Relaxed crystal structures

CdZnSi2O6 (C2/c), relaxed in r2SCAN:
{"group": "C2/c", "cell": {"a": 9.87, "b": 9.021, "c": 5.312, "beta": 108.46}, "sites": [["Cd", "4e", 0, 0.2832, 0.25], ["Zn", "4e", 0, 0.9042, 0.25], ["Si", "8f", 0.2913, 0.0893, 0.2448], ["O", "8f", 0.119, 0.0856, 0.1427], ["O", "8f", 0.365, 0.2475, 0.3326], ["O", "8f", 0.3523, 0.0144, 1.0177]]}

MgZnSi2O6 (C2/c), relaxed in r2SCAN:
{"group": "C2/c", "cell": {"a": 9.444, "b": 8.891, "c": 4.989, "beta": 102.51}, "sites": [["Mg", "4e", 0, 0.2694, 0.25], ["Zn", "4e", 0, 0.9018, 0.25], ["Si", "8f", 0.2986, 0.0896, 0.2134], ["O", "8f", 0.1227, 0.0939, 0.1425], ["O", "8f", 0.379, 0.2316, 0.37], ["O", "8f", 0.352, 0.0582, 0.9196]]}

SrZnSi2O6 (C2/c), relaxed in r2SCAN:
{"group": "C2/c", "cell": {"a": 9.87, "b": 9.267, "c": 5.272, "beta": 104.97}, "sites": [["Sr", "4e", 0, 0.3025, 0.25], ["Zn", "4e", 0, 0.9051, 0.25], ["Si", "8f", 0.2826, 0.0905, 0.2108], ["O", "8f", 0.1145, 0.0804, 0.1349], ["O", "8f", 0.3538, 0.2436, 0.2927], ["O", "8f", 0.3455, 0.0153, 0.9769]]}

CdZnSi2O6 (P21/c), relaxed in r2SCAN:
{"group": "P2_1/c", "cell": {"a": 9.855, "b": 9.043, "c": 5.294, "beta": 108.17}, "sites": [["Zn", "4e", 0.2498, 0.6539, 0.2408], ["Cd", "4e", 0.2529, 0.0327, 0.2389], ["Si", "4e", 0.039, 0.3401, 0.2525], ["Si", "4e", 0.5442, 0.838, 0.2328], ["O", "4e", 0.8666, 0.3352, 0.1518], ["O", "4e", 0.112, 0.4995, 0.3218], ["O", "4e", 0.1009, 0.2469, 0.5372], ["O", "4e", 0.3718, 0.8351, 0.1325], ["O", "4e", 0.6187, 0.9926, 0.3425], ["O", "4e", 0.603, 0.7212, 0.489]]}

BaZnSi2O6 (C2/c), relaxed in r2SCAN:
{"group": "C2/c", "cell": {"a": 9.988, "b": 9.677, "c": 5.301, "beta": 104.06}, "sites": [["Ba", "4e", 0, 0.3017, 0.25], ["Zn", "4e", 0, 0.9083, 0.25], ["Si", "8f", 0.2789, 0.0876, 0.1907], ["O", "8f", 0.113, 0.072, 0.1209], ["O", "8f", 0.3483, 0.2355, 0.2622], ["O", "8f", 0.3387, 0.0107, 0.9586]]}

MgZnSi2O6 (P21/c), relaxed in r2SCAN:
{"group": "P2_1/c", "cell": {"a": 9.658, "b": 8.882, "c": 5.174, "beta": 108.46}, "sites": [["Zn", "4e", 0.2509, 0.6506, 0.2168], ["Mg", "4e", 0.2561, 0.0098, 0.2128], ["Si", "4e", 0.043, 0.3403, 0.2958], ["Si", "4e", 0.5546, 0.8361, 0.2274], ["O", "4e", 0.8664, 0.3411, 0.1874], ["O", "4e", 0.1213, 0.4998, 0.3249], ["O", "4e", 0.105, 0.2792, 0.6152], ["O", "4e", 0.3777, 0.8419, 0.1245], ["O", "4e", 0.6357, 0.9792, 0.3923], ["O", "4e", 0.6054, 0.6928, 0.4499]]}

MgZnSi2O6 (Pbca), relaxed in r2SCAN:
{"group": "Pbca", "cell": {"a": 18.143, "b": 9.033, "c": 5.269}, "sites": [["Mg", "8c", 0.3753, 0.6505, 0.8974], ["Zn", "8c", 0.3749, 0.5067, 0.3944], ["Si", "8c", 0.275, 0.3376, 0.0793], ["Si", "8c", 0.4729, 0.3347, 0.7781], ["O", "8c", 0.1856, 0.3326, 0.0752], ["O", "8c", 0.3121, 0.4993, 0.0905], ["O", "8c", 0.3052, 0.2413, 0.8396], ["O", "8c", 0.5627, 0.3355, 0.7796], ["O", "8c", 0.4323, 0.4868, 0.702], ["O", "8c", 0.4476, 0.2096, 0.5682]]}

MgZnSi2O6 (Pbcn), relaxed in r2SCAN:
{"group": "Pbcn", "cell": {"a": 9.095, "b": 9.1, "c": 5.314}, "sites": [["Mg", "4c", 0, 0.1011, 0.75], ["Zn", "4c", 0, 0.2377, 0.25], ["Si", "8d", 0.3017, 0.086, 0.0843], ["O", "8d", 0.1226, 0.0832, 0.0735], ["O", "8d", 0.3796, 0.2441, 0.0494], ["O", "8d", 0.3571, 1.0145, 0.3481]]}
